Relaxed structures: amorphous Co50Fe26B15Ta9

A learned potential made each cell by melting and quenching, and DFT then relaxed it at 0 K.

A cell of the glass, with its volume free (15 B, 50 Co, 26 Fe and 9 Ta atoms), relaxed in r2SCAN:
100
Lattice="10.2965 0 0 0 10.2965 0 0 0 10.2965" pbc="T T T"
B 3.812 7.762 0.145
Co 1.926 6.727 0.198
Co 0.505 4.675 0.252
Ta 1.961 1.845 0.383
Co 4.023 3.35 0.446
Co 9.72 2.523 0.691
Co 8.383 4.558 0.704
B 2.513 4.716 0.748
B 7.375 6.343 0.742
Co 2.527 9.456 0.656
Fe 5.983 4.734 0.888
B 9.679 9.043 0.91
Fe 8.414 0.525 0.965
Fe 7.557 8.395 1.216
Co 9.542 6.745 1.276
Fe 4.817 9.159 1.504
Co 6.182 0.76 1.62
Co 5.608 6.912 1.752
B 5.356 2.734 1.856
Co 0.919 8.161 1.868
Fe 7.591 2.666 2.025
Co 0.182 0.396 2.125
Co 3.795 1.269 2.194
Co 1.792 3.458 2.171
Co 3.96 5.028 2.227
Fe 3.293 7.388 2.177
Fe 1.547 5.808 2.376
Co 9.89 4.614 2.477
Co 7.753 6.167 2.806
Fe 9.149 8.722 3.088
Co 6.135 4.157 3.214
Ta 2.127 9.701 3.347
B 5.365 10.219 3.305
Co 7.757 0.456 3.425
Co 9.797 2.508 3.386
B 8.163 4.209 3.37
Co 6.677 8.439 3.491
Co 1.759 1.835 3.77
Co 5.689 1.846 3.769
Fe 3.734 3.35 3.83
Co 10.016 6.526 3.928
B 3.229 5.743 4.024
Fe 5.288 6.136 4.091
Fe 4.354 8.535 4.126
Co 1.963 7.295 4.22
Co 1.605 4.537 4.494
Co 9.819 0.476 4.614
Co 3.735 0.73 4.588
Fe 7.724 2.6 4.639
Co 7.37 5.136 5.021
B 8.092 9.393 4.959
Fe 9.544 4.385 5.086
B 0.802 2.771 5.215
Co 8.126 7.342 5.198
Co 5.945 10.04 5.257
B 6.004 7.774 5.41
Fe 0.1 8.569 5.356
Co 5.404 3.681 5.518
Co 3.799 6.934 5.82
Fe 1.44 0.647 5.911
B 6.017 1.693 5.888
Co 2.494 8.88 6.007
Co 7.918 0.732 6.152
Co 2.666 2.627 6.167
Fe 3.448 4.785 6.164
Co 1.346 6.487 6.295
Co 9.69 2.221 6.463
Co 4.018 0.679 6.787
Co 0.779 4.222 6.837
Co 6.112 6.208 6.784
Fe 4.732 8.696 6.934
Ta 7.359 3.381 7.074
Co 8.783 5.615 7.051
B 5.085 2.527 7.204
Ta 7.333 8.815 7.227
Co 9.538 7.734 7.386
B 1.14 8.311 7.426
Co 10.098 10.055 7.432
Co 6.075 0.776 7.809
B 4.271 6.086 7.783
Fe 0.86 2.135 8.333
Fe 5.097 4.324 8.348
Fe 2.886 7.477 8.371
Ta 2.28 10.186 8.406
Co 3.598 2.264 8.518
Fe 0.568 6.127 8.485
Ta 8.584 1.216 8.636
Fe 9.479 3.924 8.745
Ta 2.439 4.416 8.703
Co 7.238 4.985 8.975
Fe 4.502 9.217 9.179
Ta 5.892 7.137 9.289
Fe 8.723 6.658 9.395
Co 8.653 9.018 9.397
Co 0.603 8.302 9.486
Ta 6.399 2.546 9.842
Fe 6.574 9.978 9.799
Co 0.202 0.259 9.986
Co 4.049 5.759 10.101
Fe 4.358 0.911 10.233

A cell of the glass, with its volume free (15 B, 50 Co, 26 Fe and 9 Ta atoms), relaxed in r2SCAN:
100
Lattice="10.3087 0 0 0 10.3087 0 0 0 10.3087" pbc="T T T"
B 5.29 3.916 0.119
Co 4.802 1.191 0.156
Co 6.868 2.764 0.302
Fe 6.162 7.456 0.276
B 8.08 8.631 0.265
Co 8.461 6.668 0.492
Co 8.727 0.39 0.789
Fe 0.999 0.491 0.815
Co 2.683 7.228 1.114
Co 0.42 6.349 1.157
Co 0.591 4.025 1.311
Fe 8.565 4.408 1.344
Fe 2.463 2.317 1.445
B 0.973 8.446 1.451
Fe 6.2 5.11 1.637
B 4.637 6.611 1.623
Ta 4.839 9.036 1.609
B 8.209 2.199 1.726
B 9.578 7.936 1.8
Co 4.861 2.935 1.858
Fe 6.473 0.919 1.983
Ta 2.955 4.854 2.023
Co 10.127 2.077 2.18
Fe 7.646 8.839 2.234
Co 3.956 0.778 2.526
Co 10.033 9.756 2.542
Fe 2.386 9.247 2.726
Co 8.657 6.452 2.845
Co 6.989 3.162 2.993
B 0.369 5.427 3.049
Co 6.019 7.105 2.974
Fe 1.564 1.134 3.303
Co 3.575 7.008 3.333
Co 0.694 7.489 3.365
Co 9.307 3.999 3.549
Co 1.39 3.607 3.601
Fe 8.49 1.113 3.672
Co 4.877 4.677 3.678
Fe 3.569 2.717 3.934
Fe 6.467 9.826 4.047
Fe 7.111 5.145 4.173
Co 5.705 1.72 4.303
B 10.236 2.283 4.336
Fe 1.889 5.869 4.642
Co 4.788 8.547 4.679
Fe 8.892 8.943 4.68
Co 0.704 9.879 4.699
Fe 3.386 0.215 4.752
Co 7.215 7.427 4.82
Co 2.497 8.326 4.91
Ta 9.397 6.085 5.311
Fe 1.773 2.013 5.611
Ta 8.219 3.199 5.613
Ta 4.993 6.258 5.6
Co 3.078 4.228 5.697
B 5.278 0.183 5.798
Co 0.34 3.888 5.764
Co 7.363 0.74 5.935
Fe 5.558 3.57 5.858
Co 0.592 7.807 6.005
Fe 9.806 1.106 6.144
Co 4.016 1.801 6.384
Co 7.275 5.669 6.736
Co 2.954 7.016 6.69
Ta 6.534 8.712 6.773
Co 1.695 10.095 6.763
Co 3.902 9.217 7.012
Fe 9.278 9.152 7.109
B 9.06 4.8 7.369
Ta 1.16 5.512 7.448
B 5.66 4.852 7.515
B 1.138 1.567 7.584
Co 2.383 3.189 7.718
Co 5.546 0.595 7.797
Fe 9.928 2.917 7.869
Fe 7.449 3.22 8.042
Co 3.739 5.049 7.969
Co 9.376 6.786 8.018
Co 5.346 6.905 8.14
Fe 8.083 0.92 8.191
Co 1.222 8.359 8.212
Co 5.114 3.02 8.442
Ta 3.033 0.892 8.769
Co 7.603 7.926 8.756
Fe 0.15 0.334 8.852
Fe 3.029 7.15 9.018
B 6.389 1.606 9.166
B 8.665 9.591 9.234
Ta 7.045 5.29 9.348
Co 4.736 9.034 9.272
B 0.622 6.732 9.444
Co 9.821 4.835 9.483
Co 1.161 2.647 9.691
Co 1.953 5.156 9.883
Co 3.445 3.416 9.974
Co 6.697 10.054 10.031
Co 9.23 2.516 10.149
Co 10.097 8.474 10.143
Co 4.45 5.691 10.231
Fe 2.454 9.18 10.228

A cell of the glass, with its volume free (15 B, 50 Co, 26 Fe and 9 Ta atoms), relaxed in r2SCAN:
100
Lattice="10.3047 0 0 0 10.3047 0 0 0 10.3047" pbc="T T T"
Co 7.405 2.641 0.145
B 5.112 9.437 0.112
Co 4.273 6.061 0.242
Ta 7.349 0.026 0.341
Fe 2.215 0.124 0.378
Fe 9.429 4.067 0.6
Co 2.06 6.724 0.587
Co 10.024 10.028 0.647
Co 7.406 5.378 0.82
Co 5.908 7.627 0.76
Co 5.528 3.748 0.946
Fe 3.603 2.244 0.99
B 4.37 0.293 1.211
Co 9.669 6.988 1.184
Ta 1.253 2.371 1.638
Co 3.736 8.597 1.556
Co 8.937 1.617 1.737
Co 3.229 4.483 1.711
Co 1.365 8.735 1.931
Fe 0.911 5.127 1.961
Co 5.805 1.687 2.163
Co 5.419 5.608 2.327
Fe 8.637 9.032 2.275
Fe 5.835 9.555 2.319
Co 7.62 3.384 2.463
Co 7.36 7.156 2.48
Co 2.962 0.343 2.688
Co 9.021 5.389 2.686
B 5.166 7.591 2.706
Fe 0.075 0.328 3.084
Ta 3.002 6.684 3.142
Co 9.995 3.336 3.243
B 7.135 5.25 3.243
Co 7.554 0.548 3.309
Co 3.83 2.565 3.376
Fe 0.08 7.56 3.424
B 4.174 4.675 3.569
Fe 2.138 4.135 4.053
Fe 4.32 8.976 4.129
Fe 1.604 1.804 4.178
Fe 5.923 3.568 4.168
Co 6.907 8.741 4.287
Co 0.24 5.445 4.44
B 3.335 0.724 4.645
Co 5.47 0.756 4.551
Fe 8.662 1.985 4.635
Ta 5.725 6.501 4.699
Co 8.39 6.757 4.653
Co 9.168 9.267 4.655
Co 8.187 4.356 4.753
Ta 1.674 9.32 4.801
B 1.602 6.974 4.91
B 0.031 0.819 5.236
Fe 0.296 3.313 5.632
Co 3.863 4.973 5.578
Fe 4.116 2.435 5.711
Co 3.408 7.442 5.745
Fe 7.553 0.071 6.114
Co 0.098 7.457 6.068
Co 6.739 2.529 6.276
Co 1.672 5.476 6.298
Co 5.677 8.828 6.275
Co 3.707 10.124 6.41
B 8.651 3.433 6.492
B 5.611 0.679 6.676
Fe 7.149 5.078 6.732
Fe 9.49 5.418 6.668
Co 10.116 9.732 6.659
Ta 1.75 1.331 6.779
Ta 7.9 7.809 6.962
Co 9.246 1.62 7.061
Co 5.333 6.524 7.065
Co 5.134 4.073 7.278
Co 2.646 3.649 7.391
Co 1.973 8.474 7.439
B 4.095 8.245 7.502
Co 4.408 1.851 7.905
B 10.133 8.181 7.941
Fe 0.331 3.788 8.077
Ta 3.305 6.053 8.246
Fe 7.106 1.273 8.309
Co 0.809 6.363 8.337
B 3.019 0.122 8.409
Co 8.086 3.592 8.394
Co 5.01 9.923 8.429
Co 8.763 9.723 8.618
Fe 0.928 10.126 8.662
Fe 5.819 7.831 8.84
B 6.03 3.157 8.966
Co 6.186 5.362 9.125
Fe 8.743 5.777 9.056
Co 2.254 2.036 9.236
Ta 9.829 1.772 9.526
Co 4.089 3.767 9.45
Fe 3.23 8.474 9.539
Co 1.812 4.313 9.943
Fe 0.524 8.132 9.865
Co 5.288 1.389 10.013
Fe 8.103 7.888 10.006
B 0.323 5.726 10.173

A cell of the glass, with its volume free (15 B, 50 Co, 26 Fe and 9 Ta atoms), relaxed in r2SCAN:
100
Lattice="10.3055 0 0 0 10.3055 0 0 0 10.3055" pbc="T T T"
Co 1.905 5.228 0.047
Fe 7.068 8.304 0.177
B 7.5 10.273 0.295
Fe 9.596 3.292 0.526
Co 1.266 9.105 0.534
Co 5.754 6.375 0.649
Co 7.437 4.368 0.758
Co 3.128 7.256 0.827
Ta 4.9 2.411 0.879
Co 2.999 0.445 1.019
Co 9.045 1.107 1.044
B 4.097 9.09 0.976
Ta 2.012 2.84 1.061
Fe 8.533 6.267 1.145
Co 0.647 7.008 1.123
Co 3.751 4.875 1.409
Ta 8.955 8.933 1.838
Co 0.568 4.816 1.881
Co 0.638 0.429 2.028
Co 6.792 0.323 2.09
B 9.058 4.366 2.349
Ta 7.375 2.712 2.571
Fe 5.769 4.883 2.597
Co 3.017 8.824 2.596
Co 4.564 6.977 2.679
Co 7.044 7.306 2.728
Co 10.207 2.608 2.823
Co 4.631 0.296 2.853
Co 1.987 6.23 3
Co 2.333 1.25 3.224
Co 4.494 2.829 3.24
Co 9.585 6.78 3.163
Fe 0.88 8.599 3.252
Fe 8.792 0.69 3.59
Fe 2.149 3.61 3.591
Co 7.823 5.125 3.664
B 4.757 8.572 4.007
B 0.723 0.14 4.09
Fe 6.832 9.261 4.11
Co 3.911 5.023 4.209
Co 6.277 1.354 4.455
Ta 10.217 4.745 4.582
Fe 3.225 7.263 4.683
Co 6.164 3.8 4.834
Fe 9.295 9.107 4.82
Fe 2.845 9.639 4.791
Fe 8.545 2.697 4.904
B 4.908 10.067 4.869
Co 0.59 1.89 4.985
Ta 5.902 6.548 5.016
Fe 3.69 1.541 5.119
B 2.027 5.555 5.089
Co 8.344 7.011 5.135
Co 0.727 7.183 5.081
B 7.71 0.488 5.523
B 4.247 3.615 5.607
Co 1.995 3.613 5.943
Co 0.918 9.622 6.016
B 5.407 2.346 6.151
Co 4.633 8.422 6.245
Ta 7.972 4.956 6.515
Co 7.472 9.012 6.484
Co 5.643 0.359 6.627
Co 9.321 0.585 6.72
Fe 3.564 5.438 6.666
Co 7.342 2.216 6.814
Co 9.898 3.318 6.838
Co 0.839 5.539 6.963
Fe 2.373 7.66 6.963
B 7.338 7.148 7.089
Co 3.142 10.289 7.059
Fe 1.286 1.48 7.238
Co 3.559 2.572 7.247
Co 5.571 4.058 7.208
Ta 9.707 7.671 7.197
Co 5.602 6.243 7.577
Co 5.778 8.488 8.339
B 4.772 0.01 8.37
Fe 7.198 0.176 8.413
B 2.167 5.339 8.351
Fe 1.094 9.559 8.401
Fe 5.51 2.103 8.549
B 7.835 8.308 8.475
Fe 9.279 1.997 8.659
Co 1.328 3.319 8.73
Co 7.713 3.746 8.694
Co 7.543 6.299 8.986
Ta 9.849 5.198 9.079
Fe 3.898 6.474 9.069
Fe 3.167 1.303 9.181
Fe 3.584 3.911 9.216
Fe 1.431 7.256 9.151
Co 3.366 9.03 9.231
Co 9.187 9.947 9.393
Co 5.695 4.539 9.61
Co 9.461 7.755 9.757
Fe 0.829 1.123 9.951
Fe 7.225 1.973 10.179
B 4.955 8.088 10.193
Co 5.393 10.25 10.281
